Relaxed point defects in Zn2MgO3 (Cmc21)

Each is one defect in a periodic cell, named by the atoms that it adds and removes. Nearby atoms may have rearranged, and its site needn't be the most stable one. Unless it was free, the lattice is the bulk crystal's, which may come from another functional.

One interstitial Zn atom (Mg12O36Zn25, charge +2), relaxed in r2SCAN:
73
Lattice="-9.7331 0 0 -4.8665 8.4296 0 0 0 -10.3623" pbc="T T T"
Zn -11.359 6.556 -10.361
O -6.487 1.877 -9.776
O -3.212 1.897 -9.759
O -8.101 4.7 -9.768
O -4.871 4.71 -9.76
O -12.997 7.483 -9.773
O -9.74 7.51 -9.766
O -6.48 7.488 -9.772
O -9.811 1.945 -9.69
O -11.343 4.573 -9.742
Zn -1.717 2.767 -8.833
Zn -6.484 1.884 -7.801
Zn -8.081 4.702 -7.793
Mg -4.858 4.685 -7.798
Zn -12.987 7.47 -7.796
Mg -9.728 7.48 -7.806
Zn -6.485 7.506 -7.796
Mg -9.532 1.794 -7.634
Zn -11.315 4.856 -7.605
Zn -3.426 1.771 -7.486
O -1.597 1.053 -7.278
O -3.19 3.72 -7.26
O -9.757 3.705 -7.229
O -6.467 3.743 -7.199
O -8.114 6.581 -7.201
O -4.872 6.552 -7.188
O -4.971 0.849 -7.084
O -8 0.865 -7.119
O -11.34 6.648 -7.126
Zn -1.612 0.953 -5.201
Zn -6.487 3.739 -5.21
Mg -9.712 3.767 -5.221
Zn -3.245 3.769 -5.194
Zn -8.115 6.579 -5.21
Mg -4.862 6.578 -5.22
Zn -8.052 0.906 -5.135
Mg -4.926 0.907 -5.113
Zn -11.357 6.598 -5.125
O -9.709 1.891 -4.681
O -3.27 1.868 -4.681
O -11.338 4.682 -4.657
O -8.107 4.696 -4.643
O -4.861 4.708 -4.647
O -6.476 7.516 -4.65
O -6.485 1.895 -4.528
O -12.997 7.478 -4.539
O -9.725 7.489 -4.53
Mg -9.716 1.87 -2.707
Zn -3.265 1.854 -2.676
Zn -11.341 4.683 -2.666
Zn -8.083 4.7 -2.667
Mg -4.89 4.692 -2.684
Zn -6.488 7.456 -2.67
Zn -6.499 1.879 -2.55
Zn -12.985 7.48 -2.56
Mg -9.735 7.473 -2.572
O -1.606 0.944 -2.106
O -9.718 3.726 -2.073
O -3.262 3.748 -2.109
O -8.152 0.948 -1.972
O -4.855 0.923 -1.982
O -6.476 3.767 -2.005
O -11.351 6.526 -1.964
O -4.884 6.529 -1.998
O -8.107 6.557 -2.006
Zn -1.618 0.804 -0.195
Zn -3.371 3.824 -0.195
Mg -9.634 3.804 -0.143
Zn -8.102 0.93 -0.011
Mg -4.86 0.952 -0.02
Zn -6.488 3.764 -0.033
Zn -8.109 6.566 -0.032
Mg -4.881 6.559 -0.038
